Relaxed structures from a DFT study of these cases:
- tetrakis(dimethylamido)zirconium adsorbed on amorphous Al2O3 with 7.2 OH per nm²
- the reaction O-H* + Zr(NMe2)4 → O-Zr(NMe2)3* + HNMe2 (Zr(NMe2)4 = tetrakis(dimethylamido)zirconium) on amorphous Al2O3 with 7.2 OH per nm²
- the reaction Zr(NMe2)4 → Zr(NMe2)3* + NMe2* (Zr(NMe2)4 = tetrakis(dimethylamido)zirconium) on amorphous Al2O3 with 7.2 OH per nm²

They can include metastable forms and reference structures, such as a clean host or a free molecule. Learned potentials proposed many of the starting structures, and made any amorphous part.

A slab (Al36C8H38N4O61Zr), relaxed in r2SCAN+rVV10 with the first 52 atoms held:
148
Lattice="10.3634 0 0 -0.0736 10.699 0 0 0 35" pbc="T T F"
H 0.559 4.656 6
H 9.607 0.713 6.198
H 5.632 10.403 6.731
O 0.467 5.129 6.828
O 9.748 10.666 6.761
H 9.216 6.821 7.071
O 5.081 10.394 7.52
H 5.85 3.325 7.611
H 1.074 0.032 7.696
O 8.667 6.339 7.703
O 9.895 2.857 7.856
O 7.309 9.059 7.923
O 7.394 1.112 8.008
O 5.21 2.731 8.013
O 2.407 3.369 8.13
Al 9.449 4.684 8.081
Al 1.776 5.05 8.104
O 2.843 6.349 8.106
Al 8.641 10.293 8.097
O 1.708 0.529 8.281
Al 1.059 2.227 8.485
Al 5.694 1.061 8.626
O 7.882 4.029 8.639
O 9.609 8.793 8.656
Al 8.473 2.212 8.85
Al 5.698 9.097 8.78
Al 8.071 7.672 8.858
O 3.776 9.044 9.201
Al 3.864 3.176 9.336
O 0.419 4.942 9.326
O 9.387 0.712 9.424
Al 3.141 7.388 9.432
O 4.031 1.361 9.509
O 6.329 7.542 9.528
Al 2.936 10.63 9.5
O 5.972 10.427 9.972
Al 6.879 4.149 10.114
O 0.801 2.328 10.245
O 5.134 4.168 10.174
Al 10.305 8.272 10.16
O 1.593 7.613 10.329
O 9.011 7.104 10.36
O 7.605 2.534 10.503
O 2.728 4.054 10.619
Al 0.226 0.58 10.739
O 4.096 6.629 10.674
Al 0.954 4.024 10.782
O 1.936 10.629 10.955
O 7.274 5.504 11.122
Al 5.875 6.843 11.183
O 9.971 9.604 11.252
Al 4.009 4.947 11.604
Al 5.909 10.125 11.643
Al 8.89 5.944 11.72
O 10.031 4.536 11.945
Al 8.045 1.828 12.083
Al 1.993 7.26 12.073
O 9.759 1.32 12.221
O 6.38 8.442 12.193
O 4.398 10.532 12.488
O 6.893 0.587 12.569
O 2.475 5.642 12.56
O 5.231 5.972 12.618
O 0.266 7.413 12.639
O 4.539 3.538 12.738
Al 2.56 10.39 12.683
Al 10.103 9.112 12.897
O 2.746 8.526 13.047
O 7.721 3.136 13.218
O 2.318 1.423 13.335
O 8.598 5.952 13.537
O 0.891 10.215 13.528
Al 0.42 1.198 13.719
Al 6.044 3.341 13.742
Al 3.511 2.589 13.826
Al 9.54 4.353 13.813
Al 7.063 8.44 13.873
Al 5.341 0.223 14.028
O 8.815 8.612 13.966
Al 2.247 5.338 14.297
Al 5.138 6.121 14.323
O 0.241 2.911 14.351
Al 9.936 6.99 14.412
O 5.108 1.909 14.499
O 0.522 5.475 14.512
H 1.161 3.261 14.658
O 6.608 9.956 14.741
O 2.631 3.731 14.781
O 6.004 4.674 14.89
O 3.485 6.555 14.868
O 6.482 7.128 14.869
Al 2.849 8.32 14.913
O 3.874 9.994 14.89
O 9.46 0.874 14.964
O 0.976 8.023 15.127
O 8.641 4.148 15.443
Al 7.521 5.593 15.501
Al 8.041 10.62 15.577
Al 9.157 2.482 15.859
H 0.763 8.496 15.94
H 3.85 10.094 15.858
O 8.976 6.813 16.05
O 7.563 1.511 16.285
H 8.694 7.749 16.273
H 6.665 1.832 16.39
O 3.003 8.631 16.668
O 8.456 9.352 16.694
H 1.187 6.196 16.779
H 2.024 4.65 17.01
O 10.055 2.462 17.323
H 5.308 4.339 17.267
H 2.812 7.917 17.277
N 7.03 5.58 17.389
H 5.299 6.842 17.412
C 1.581 5.511 17.532
H 6.824 7.7 17.51
H 8.963 9.499 17.494
H 0.013 3.318 17.641
H 6.822 3.502 17.666
C 6.25 4.416 17.822
C 6.314 6.786 17.832
H 2.411 6.016 18.061
Zr 9.044 6.033 18.445
N 0.547 5.11 18.466
H 6.02 4.487 18.89
H 6.205 6.79 18.928
H 1.141 7.571 19.15
H 0.673 9.278 19.076
H 8.567 3.215 19.229
H 1.643 3.438 19.176
N 9.422 7.905 19.221
H 8.694 9.892 19.429
C 1.148 4.346 19.549
C 0.428 8.304 19.525
H 7.461 8.628 19.539
C 8.495 8.869 19.785
H 1.913 4.947 20.064
C 8.254 3.669 20.176
N 8.388 5.115 20.152
H 0.401 4.052 20.281
H 7.223 3.352 20.386
H 0.582 8.397 20.61
H 8.586 8.91 20.881
H 8.888 3.233 20.963
C 8.063 5.684 21.441
H 8.177 6.767 21.427
H 7.028 5.451 21.735
H 8.717 5.282 22.229

A slab (Al36C8H38N4O61Zr), relaxed in r2SCAN+rVV10 with the first 52 atoms held:
148
Lattice="10.3634 0 0 -0.0736 10.699 0 0 0 35" pbc="T T F"
H 0.559 4.656 6
H 9.607 0.713 6.198
H 5.632 10.403 6.731
O 0.467 5.129 6.828
O 9.748 10.666 6.761
H 9.216 6.821 7.071
O 5.081 10.394 7.52
H 5.85 3.325 7.611
H 1.074 0.032 7.696
O 8.667 6.339 7.703
O 9.895 2.857 7.856
O 7.309 9.059 7.923
O 7.394 1.112 8.008
O 5.21 2.731 8.013
O 2.407 3.369 8.13
Al 9.449 4.684 8.081
Al 1.776 5.05 8.104
O 2.843 6.349 8.106
Al 8.641 10.293 8.097
O 1.708 0.529 8.281
Al 1.059 2.227 8.485
Al 5.694 1.061 8.626
O 7.882 4.029 8.639
O 9.609 8.793 8.656
Al 8.473 2.212 8.85
Al 5.698 9.097 8.78
Al 8.071 7.672 8.858
O 3.776 9.044 9.201
Al 3.864 3.176 9.336
O 0.419 4.942 9.326
O 9.387 0.712 9.424
Al 3.141 7.388 9.432
O 4.031 1.361 9.509
O 6.329 7.542 9.528
Al 2.936 10.63 9.5
O 5.972 10.427 9.972
Al 6.879 4.149 10.114
O 0.801 2.328 10.245
O 5.134 4.168 10.174
Al 10.305 8.272 10.16
O 1.593 7.613 10.329
O 9.011 7.104 10.36
O 7.605 2.534 10.503
O 2.728 4.054 10.619
Al 0.226 0.58 10.739
O 4.096 6.629 10.674
Al 0.954 4.024 10.782
O 1.936 10.629 10.955
O 7.274 5.504 11.122
Al 5.875 6.843 11.183
O 9.971 9.604 11.252
Al 4.009 4.947 11.604
Al 8.88 5.934 11.692
Al 5.954 10.143 11.662
O 10.066 4.566 11.971
Al 8.068 1.781 12.059
Al 1.964 7.262 12.071
O 9.814 1.379 12.214
O 6.329 8.41 12.177
O 7.257 0.32 12.455
O 4.453 10.595 12.514
O 2.449 5.64 12.564
O 5.239 5.939 12.603
O 0.267 7.478 12.728
O 4.491 3.561 12.791
Al 2.573 10.383 12.766
Al 10.037 9.178 12.898
O 2.747 8.5 13.014
O 7.571 3.014 13.199
O 2.26 1.462 13.304
O 8.626 5.965 13.5
O 0.859 10.218 13.563
Al 0.409 1.215 13.718
Al 3.444 2.601 13.827
Al 5.977 3.277 13.803
Al 9.718 4.42 13.822
Al 7.012 8.539 13.83
O 8.769 8.685 13.998
Al 5.008 0.129 14.23
Al 2.27 5.363 14.306
Al 5.131 6.12 14.292
O 0.276 2.931 14.391
O 4.982 1.88 14.546
Al 9.987 7.105 14.486
O 0.559 5.558 14.576
H 1.217 3.262 14.715
O 2.604 3.75 14.833
O 6.474 7.151 14.781
O 6.431 9.988 14.753
O 3.462 10.081 14.815
O 6.044 4.702 14.912
O 3.505 6.556 14.85
Al 2.846 8.392 14.873
O 9.403 0.916 14.966
Al 7.632 5.662 15.046
O 8.646 4.191 15.307
O 1.047 8.059 15.317
Al 7.915 10.692 15.518
Al 9.078 2.538 15.798
O 8.834 6.793 15.939
O 7.464 1.63 16.15
H 8.488 7.647 16.272
H 0.944 8.044 16.296
H 3.199 10.535 16.451
H 2.241 1.937 16.645
H 6.677 1.918 16.61
O 3.427 8.288 16.669
H 3.805 7.408 16.759
O 8.218 9.504 16.763
H 1.083 0.629 16.947
C 1.979 1.12 17.326
H 4.56 1.652 17.317
O 9.879 2.595 17.335
N 3.077 0.147 17.426
H 0.4 5.907 17.41
H 8.929 9.685 17.381
H 2.15 6.124 17.53
H 10.104 3.471 17.647
H 5.139 0.06 17.871
C 4.31 0.773 17.926
H 5.86 8.325 18.031
C 1.203 6.296 18.05
H 1.749 1.549 18.297
N 1.003 7.718 18.332
H 5.833 6.623 18.527
H 9.266 7.503 18.47
Zr 2.714 8.9 18.649
C 5.651 7.656 18.869
H 4.176 1.087 18.962
H 1.218 5.698 18.975
C 10.112 7.889 19.053
N 4.298 7.824 19.348
H 9.923 8.941 19.273
H 0.502 0.18 19.543
H 6.39 7.866 19.656
H 10.119 7.352 20.015
H 4.07 5.858 20.112
N 2.197 10.023 20.331
C 3.947 6.908 20.414
C 1.105 0.177 20.455
H 1.382 1.223 20.657
H 2.898 7.045 20.713
H 4.558 7.072 21.314
H 0.382 10.55 21.281
H 3.902 9.509 21.45
C 3.011 10.133 21.528
H 3.412 0.471 21.7
H 2.452 9.825 22.425

A slab (Al36C8H38N4O61Zr), relaxed in r2SCAN+rVV10 with the first 52 atoms held:
148
Lattice="10.3634 0 0 -0.0736 10.699 0 0 0 35" pbc="T T F"
H 0.559 4.656 6
H 9.607 0.713 6.198
H 5.632 10.403 6.731
O 0.467 5.129 6.828
O 9.748 10.666 6.761
H 9.216 6.821 7.071
O 5.081 10.394 7.52
H 5.85 3.325 7.611
H 1.074 0.032 7.696
O 8.667 6.339 7.703
O 9.895 2.857 7.856
O 7.309 9.059 7.923
O 7.394 1.112 8.008
O 5.21 2.731 8.013
O 2.407 3.369 8.13
Al 9.449 4.684 8.081
Al 1.776 5.05 8.104
O 2.843 6.349 8.106
Al 8.641 10.293 8.097
O 1.708 0.529 8.281
Al 1.059 2.227 8.485
Al 5.694 1.061 8.626
O 7.882 4.029 8.639
O 9.609 8.793 8.656
Al 8.473 2.212 8.85
Al 5.698 9.097 8.78
Al 8.071 7.672 8.858
O 3.776 9.044 9.201
Al 3.864 3.176 9.336
O 0.419 4.942 9.326
O 9.387 0.712 9.424
Al 3.141 7.388 9.432
O 4.031 1.361 9.509
O 6.329 7.542 9.528
Al 2.936 10.63 9.5
O 5.972 10.427 9.972
Al 6.879 4.149 10.114
O 0.801 2.328 10.245
O 5.134 4.168 10.174
Al 10.305 8.272 10.16
O 1.593 7.613 10.329
O 9.011 7.104 10.36
O 7.605 2.534 10.503
O 2.728 4.054 10.619
Al 0.226 0.58 10.739
O 4.096 6.629 10.674
Al 0.954 4.024 10.782
O 1.936 10.629 10.955
O 7.274 5.504 11.122
Al 5.875 6.843 11.183
O 9.971 9.604 11.252
Al 4.009 4.947 11.604
Al 5.893 10.124 11.643
Al 8.888 5.931 11.725
O 10.049 4.54 11.948
Al 8.025 1.83 12.09
Al 2.001 7.276 12.072
O 9.734 1.305 12.211
O 6.368 8.443 12.194
O 4.38 10.541 12.492
O 6.862 0.595 12.568
O 2.483 5.651 12.559
O 5.24 5.971 12.619
O 0.293 7.44 12.659
Al 2.545 10.391 12.681
O 4.518 3.581 12.784
Al 10.098 9.135 12.9
O 2.764 8.527 13.059
O 7.68 3.128 13.222
O 2.301 1.438 13.308
O 8.625 5.945 13.538
O 0.896 10.23 13.523
Al 0.38 1.218 13.724
Al 3.519 2.548 13.778
Al 6.041 3.342 13.791
Al 9.598 4.341 13.839
Al 7.069 8.447 13.872
Al 5.341 0.226 14.024
O 8.818 8.608 13.953
Al 2.249 5.396 14.286
Al 5.174 6.122 14.323
O 0.166 2.879 14.38
Al 9.954 7.007 14.405
O 5.068 1.908 14.497
O 0.543 5.488 14.516
O 6.591 9.957 14.723
H 1.606 3.336 14.797
O 2.568 3.704 14.77
O 6.003 4.677 14.941
O 3.518 6.534 14.87
O 6.507 7.126 14.873
Al 2.868 8.326 14.922
O 3.868 9.998 14.912
O 9.463 0.789 14.982
O 1.026 8 15.152
O 8.666 4.172 15.46
Al 7.564 5.6 15.513
Al 8.008 10.616 15.605
Al 9.226 2.482 15.772
H 3.895 10.071 15.881
O 8.985 6.871 16.027
H 0.91 8.14 16.101
O 7.567 1.551 16.199
H 8.644 7.812 16.187
H 6.788 1.878 16.65
H 0.903 4.731 16.632
O 3.056 8.546 16.696
O 8.298 9.304 16.68
H 2.391 5.57 17.152
H 3.087 7.759 17.24
O 10.025 2.529 17.317
H 5.89 3.875 17.355
N 7.141 5.587 17.437
H 5.132 6.301 17.371
C 1.478 5.05 17.495
H 6.359 7.564 17.459
H 8.571 9.165 17.605
H 0 1.711 17.68
C 6.106 6.561 17.813
H 7.576 3.567 17.868
C 6.739 4.264 17.936
H 1.8 4.147 18.031
N 0.677 5.904 18.334
Zr 9.053 6.371 18.437
H 0.661 8.722 18.763
H 5.959 6.578 18.903
H 6.44 4.321 18.987
H 10.039 10.167 19.015
N 8.977 8.344 19.152
C 10.194 9.127 19.345
H 2.263 6.839 19.386
H 9.835 3.695 19.511
H 7.711 9.998 19.529
C 1.373 6.216 19.572
H 6.94 8.421 19.703
C 7.872 8.963 19.867
H 1.706 5.299 20.078
N 8.646 5.313 20.156
C 9.186 3.979 20.343
H 0.731 6.76 20.27
H 8.384 3.226 20.397
H 0.132 9.166 20.401
H 8.061 9 20.949
H 7.336 6.663 21.101
C 7.741 5.657 21.227
H 9.757 3.91 21.282
H 6.89 4.958 21.288
H 8.246 5.625 22.204

A slab (Al36C8H38N4O61Zr), relaxed in r2SCAN+rVV10 with the first 52 atoms held:
148
Lattice="10.3634 0 0 -0.0736 10.699 0 0 0 35" pbc="T T F"
H 0.559 4.656 6
H 9.607 0.713 6.198
H 5.632 10.403 6.731
O 0.467 5.129 6.828
O 9.748 10.666 6.761
H 9.216 6.821 7.071
O 5.081 10.394 7.52
H 5.85 3.325 7.611
H 1.074 0.032 7.696
O 8.667 6.339 7.703
O 9.895 2.857 7.856
O 7.309 9.059 7.923
O 7.394 1.112 8.008
O 5.21 2.731 8.013
O 2.407 3.369 8.13
Al 9.449 4.684 8.081
Al 1.776 5.05 8.104
O 2.843 6.349 8.106
Al 8.641 10.293 8.097
O 1.708 0.529 8.281
Al 1.059 2.227 8.485
Al 5.694 1.061 8.626
O 7.882 4.029 8.639
O 9.609 8.793 8.656
Al 8.473 2.212 8.85
Al 5.698 9.097 8.78
Al 8.071 7.672 8.858
O 3.776 9.044 9.201
Al 3.864 3.176 9.336
O 0.419 4.942 9.326
O 9.387 0.712 9.424
Al 3.141 7.388 9.432
O 4.031 1.361 9.509
O 6.329 7.542 9.528
Al 2.936 10.63 9.5
O 5.972 10.427 9.972
Al 6.879 4.149 10.114
O 0.801 2.328 10.245
O 5.134 4.168 10.174
Al 10.305 8.272 10.16
O 1.593 7.613 10.329
O 9.011 7.104 10.36
O 7.605 2.534 10.503
O 2.728 4.054 10.619
Al 0.226 0.58 10.739
O 4.096 6.629 10.674
Al 0.954 4.024 10.782
O 1.936 10.629 10.955
O 7.274 5.504 11.122
Al 5.875 6.843 11.183
O 9.971 9.604 11.252
Al 4.009 4.947 11.604
Al 8.887 5.936 11.708
Al 5.898 10.125 11.651
O 10.035 4.531 11.942
Al 8.028 1.828 12.089
Al 1.994 7.272 12.074
O 9.747 1.322 12.212
O 6.369 8.445 12.212
O 2.47 5.649 12.549
O 4.391 10.536 12.51
O 6.883 0.581 12.586
O 5.238 5.97 12.621
O 0.28 7.433 12.654
Al 2.553 10.388 12.681
O 4.543 3.558 12.757
Al 10.09 9.124 12.898
O 2.756 8.528 13.057
O 7.696 3.134 13.222
O 2.3 1.426 13.317
O 8.602 5.958 13.499
O 0.891 10.214 13.526
Al 0.404 1.194 13.704
Al 3.498 2.586 13.799
Al 6.037 3.333 13.795
Al 9.532 4.369 13.807
Al 7.062 8.447 13.899
O 8.808 8.633 13.961
Al 5.342 0.225 14.053
Al 2.232 5.344 14.278
Al 5.144 6.114 14.322
O 0.228 2.907 14.359
Al 9.93 6.999 14.403
O 5.065 1.908 14.503
O 0.515 5.472 14.52
H 1.166 3.265 14.628
O 2.595 3.723 14.751
O 6.609 9.965 14.79
O 9.441 0.87 14.933
O 3.488 6.535 14.863
O 6.462 7.131 14.898
Al 2.856 8.308 14.918
O 3.88 9.97 14.928
O 5.992 4.676 14.955
O 1.003 8.005 15.144
O 8.633 4.154 15.421
Al 7.541 5.603 15.536
Al 8.026 10.666 15.628
Al 9.174 2.493 15.823
O 8.93 6.823 15.94
H 3.91 10.043 15.896
H 0.859 8.229 16.07
O 7.606 1.591 16.279
H 8.664 7.694 16.295
O 3.04 8.529 16.703
H 4.311 4.044 16.751
O 8.441 9.487 16.857
H 7.013 1.889 17.011
H 2.978 5.153 17.045
H 3.01 7.739 17.241
O 10.062 2.505 17.323
H 0.504 3.023 17.354
H 2.79 3.419 17.381
C 3.486 4.265 17.445
H 5.471 6.963 17.355
H 9.175 9.747 17.42
N 7.056 5.551 17.497
H 4.371 1.609 17.648
H 5.553 0.296 17.787
H 8.928 4.612 17.837
C 6.369 6.782 17.948
H 7.017 7.662 17.867
C 5.142 1.183 18.292
C 8.291 5.375 18.288
H 8.852 6.307 18.381
N 6.187 2.162 18.561
H 7.729 0.732 18.817
N 3.962 4.481 18.795
Zr 5.952 4.214 18.889
H 6.067 6.723 19.016
H 4.664 0.829 19.217
H 8.084 5.062 19.339
C 7.268 1.572 19.352
H 2.388 5.749 19.385
H 8.068 2.299 19.528
C 2.905 4.833 19.71
H 2.147 4.039 19.768
H 6.907 1.2 20.321
H 3.306 5.005 20.709
N 6.226 4.519 20.896
H 5.03 2.79 21.067
H 7.383 6.259 21.112
C 5.566 3.505 21.701
C 6.911 5.486 21.721
H 6.284 2.938 22.31
H 7.694 5.015 22.335
H 4.83 3.951 22.386
H 6.216 5.986 22.411

A slab (Al36C8H38N4O61Zr), relaxed in r2SCAN+rVV10 with the first 52 atoms held:
148
Lattice="10.3634 0 0 -0.0736 10.699 0 0 0 35" pbc="T T F"
H 0.559 4.656 6
H 9.607 0.713 6.198
H 5.632 10.403 6.731
O 0.467 5.129 6.828
O 9.748 10.666 6.761
H 9.216 6.821 7.071
O 5.081 10.394 7.52
H 5.85 3.325 7.611
H 1.074 0.032 7.696
O 8.667 6.339 7.703
O 9.895 2.857 7.856
O 7.309 9.059 7.923
O 7.394 1.112 8.008
O 5.21 2.731 8.013
O 2.407 3.369 8.13
Al 9.449 4.684 8.081
Al 1.776 5.05 8.104
O 2.843 6.349 8.106
Al 8.641 10.293 8.097
O 1.708 0.529 8.281
Al 1.059 2.227 8.485
Al 5.694 1.061 8.626
O 7.882 4.029 8.639
O 9.609 8.793 8.656
Al 8.473 2.212 8.85
Al 5.698 9.097 8.78
Al 8.071 7.672 8.858
O 3.776 9.044 9.201
Al 3.864 3.176 9.336
O 0.419 4.942 9.326
O 9.387 0.712 9.424
Al 3.141 7.388 9.432
O 4.031 1.361 9.509
O 6.329 7.542 9.528
Al 2.936 10.63 9.5
O 5.972 10.427 9.972
Al 6.879 4.149 10.114
O 0.801 2.328 10.245
O 5.134 4.168 10.174
Al 10.305 8.272 10.16
O 1.593 7.613 10.329
O 9.011 7.104 10.36
O 7.605 2.534 10.503
O 2.728 4.054 10.619
Al 0.226 0.58 10.739
O 4.096 6.629 10.674
Al 0.954 4.024 10.782
O 1.936 10.629 10.955
O 7.274 5.504 11.122
Al 5.875 6.843 11.183
O 9.971 9.604 11.252
Al 4.009 4.947 11.604
Al 8.88 5.934 11.692
Al 5.955 10.143 11.662
O 10.066 4.567 11.97
Al 8.072 1.78 12.057
Al 1.967 7.263 12.072
O 9.817 1.378 12.217
O 6.327 8.409 12.177
O 7.262 0.318 12.452
O 4.455 10.601 12.515
O 2.45 5.64 12.565
O 5.241 5.933 12.602
O 0.271 7.48 12.732
O 4.487 3.554 12.784
Al 2.574 10.386 12.765
Al 10.038 9.179 12.898
O 2.752 8.503 13.014
O 7.573 3.013 13.195
O 2.266 1.463 13.311
O 8.628 5.965 13.501
O 0.861 10.218 13.561
Al 0.412 1.215 13.723
Al 3.448 2.603 13.837
Al 5.977 3.291 13.781
Al 9.72 4.421 13.823
Al 7.013 8.54 13.829
O 8.771 8.686 13.997
Al 5.008 0.13 14.23
Al 2.272 5.364 14.309
Al 5.132 6.123 14.291
O 0.279 2.935 14.382
Al 9.99 7.107 14.488
O 5.001 1.886 14.552
O 0.56 5.559 14.578
H 1.21 3.262 14.716
O 6.433 9.991 14.748
O 2.614 3.754 14.84
O 3.506 6.558 14.846
O 6.475 7.152 14.779
O 3.464 10.087 14.82
O 6.045 4.702 14.905
Al 2.851 8.396 14.873
O 9.41 0.917 14.976
Al 7.634 5.664 15.046
O 8.643 4.189 15.306
O 1.052 8.061 15.32
Al 7.916 10.694 15.518
Al 9.064 2.535 15.804
O 8.836 6.794 15.939
O 7.455 1.619 16.177
H 6.566 1.951 16.309
H 8.494 7.649 16.276
H 0.952 8.052 16.298
H 3.213 10.526 16.483
H 2.163 1.88 16.675
H 3.816 7.399 16.743
O 3.444 8.283 16.66
O 8.223 9.495 16.752
H 1.066 0.518 16.964
H 4.499 1.696 17.343
O 9.897 2.588 17.32
C 1.936 1.049 17.352
H 0.381 5.936 17.443
H 8.891 9.698 17.409
N 3.079 0.128 17.456
H 2.134 6.112 17.589
H 10.072 3.464 17.664
H 5.141 0.138 17.917
H 5.884 8.264 17.949
C 4.28 0.813 17.956
C 1.183 6.311 18.093
H 1.682 1.468 18.322
H 5.836 6.542 18.372
N 1.016 7.741 18.359
H 9.273 7.59 18.474
Zr 2.765 8.864 18.659
C 5.682 7.563 18.762
H 4.125 1.129 18.989
H 1.169 5.721 19.023
C 10.124 7.96 19.061
N 4.345 7.736 19.283
H 9.962 9.023 19.257
H 6.445 7.725 19.538
H 0.652 0.129 19.763
H 4.098 5.756 20.002
H 10.102 7.444 20.033
C 4.015 6.8 20.338
N 2.398 9.958 20.401
C 1.339 0.136 20.613
H 2.984 6.954 20.684
H 1.651 1.182 20.764
H 4.667 6.923 21.215
H 4.177 9.415 21.38
C 3.312 10.063 21.523
H 0.691 10.54 21.504
H 3.752 0.395 21.653
H 2.822 9.781 22.468

A slab (Al36C8H38N4O61Zr), relaxed in r2SCAN+rVV10 with the first 52 atoms held:
148
Lattice="10.3634 0 0 -0.0736 10.699 0 0 0 35" pbc="T T F"
H 0.559 4.656 6
H 9.607 0.713 6.198
H 5.632 10.403 6.731
O 0.467 5.129 6.828
O 9.748 10.666 6.761
H 9.216 6.821 7.071
O 5.081 10.394 7.52
H 5.85 3.325 7.611
H 1.074 0.032 7.696
O 8.667 6.339 7.703
O 9.895 2.857 7.856
O 7.309 9.059 7.923
O 7.394 1.112 8.008
O 5.21 2.731 8.013
O 2.407 3.369 8.13
Al 9.449 4.684 8.081
Al 1.776 5.05 8.104
O 2.843 6.349 8.106
Al 8.641 10.293 8.097
O 1.708 0.529 8.281
Al 1.059 2.227 8.485
Al 5.694 1.061 8.626
O 7.882 4.029 8.639
O 9.609 8.793 8.656
Al 8.473 2.212 8.85
Al 5.698 9.097 8.78
Al 8.071 7.672 8.858
O 3.776 9.044 9.201
Al 3.864 3.176 9.336
O 0.419 4.942 9.326
O 9.387 0.712 9.424
Al 3.141 7.388 9.432
O 4.031 1.361 9.509
O 6.329 7.542 9.528
Al 2.936 10.63 9.5
O 5.972 10.427 9.972
Al 6.879 4.149 10.114
O 0.801 2.328 10.245
O 5.134 4.168 10.174
Al 10.305 8.272 10.16
O 1.593 7.613 10.329
O 9.011 7.104 10.36
O 7.605 2.534 10.503
O 2.728 4.054 10.619
Al 0.226 0.58 10.739
O 4.096 6.629 10.674
Al 0.954 4.024 10.782
O 1.936 10.629 10.955
O 7.274 5.504 11.122
Al 5.875 6.843 11.183
O 9.971 9.604 11.252
Al 4.009 4.947 11.604
Al 5.906 10.126 11.643
Al 8.887 5.942 11.721
O 10.036 4.539 11.951
Al 8.038 1.832 12.085
Al 1.998 7.26 12.071
O 9.753 1.321 12.218
O 6.376 8.439 12.189
O 4.391 10.533 12.483
O 6.887 0.593 12.562
O 2.471 5.639 12.56
O 5.236 5.972 12.619
O 0.279 7.421 12.651
Al 2.557 10.392 12.684
O 4.533 3.555 12.755
Al 10.101 9.117 12.894
O 2.755 8.523 13.046
O 7.708 3.136 13.224
O 2.305 1.43 13.323
O 8.609 5.957 13.539
O 0.891 10.213 13.527
Al 0.41 1.194 13.714
Al 3.497 2.592 13.825
Al 6.037 3.332 13.769
Al 9.551 4.363 13.82
Al 7.059 8.44 13.869
Al 5.324 0.23 14.026
O 8.813 8.608 13.954
Al 2.248 5.334 14.297
Al 5.148 6.111 14.322
O 0.232 2.906 14.355
Al 9.948 7.004 14.411
O 5.08 1.909 14.495
O 0.526 5.485 14.534
H 1.155 3.251 14.669
O 6.583 9.954 14.718
O 2.611 3.725 14.79
O 6.006 4.672 14.921
O 3.493 6.54 14.862
O 6.493 7.118 14.868
Al 2.868 8.312 14.903
O 3.841 10.013 14.885
O 9.44 0.857 14.951
O 0.999 8.031 15.145
O 8.65 4.154 15.44
Al 7.536 5.592 15.506
Al 8.016 10.608 15.576
Al 9.154 2.472 15.837
H 3.85 10.086 15.855
O 8.962 6.858 16.049
H 0.808 8.452 15.992
O 7.556 1.517 16.237
H 8.61 7.806 16.192
H 6.773 1.798 16.708
O 3.088 8.559 16.666
O 8.31 9.294 16.654
H 1.236 6.228 16.928
H 1.916 4.613 17.146
H 5.946 3.806 17.178
H 5.08 6.257 17.225
H 3.192 7.774 17.203
O 10.058 2.461 17.297
N 7.091 5.574 17.45
H 6.283 7.537 17.383
H 8.876 9.174 17.445
H 10.248 3.344 17.636
C 1.521 5.487 17.683
C 6.013 6.54 17.737
H 7.555 3.565 17.917
C 6.683 4.224 17.876
H 2.344 5.912 18.282
H 1.228 8.196 18.283
Zr 9.061 6.308 18.38
N 0.389 5.133 18.524
H 0.635 9.83 18.553
H 5.79 6.593 18.807
H 6.229 4.233 18.867
N 9.556 8.301 18.85
C 0.561 8.792 18.908
H 1.3 3.339 19.17
H 8.674 10.157 19.378
C 0.799 4.223 19.583
H 7.658 8.737 19.663
C 8.686 9.106 19.7
H 0.958 8.774 19.936
H 10.296 3.879 20.147
H 1.501 4.71 20.277
H 6.257 5.402 20.326
N 8.301 5.919 20.261
H 9.02 9.091 20.746
H 10.265 6.572 20.761
C 7.104 5.562 20.985
C 9.336 6.249 21.24
H 7.248 4.643 21.573
H 6.824 6.355 21.695
H 9.579 5.379 21.865
H 9.006 7.055 21.908
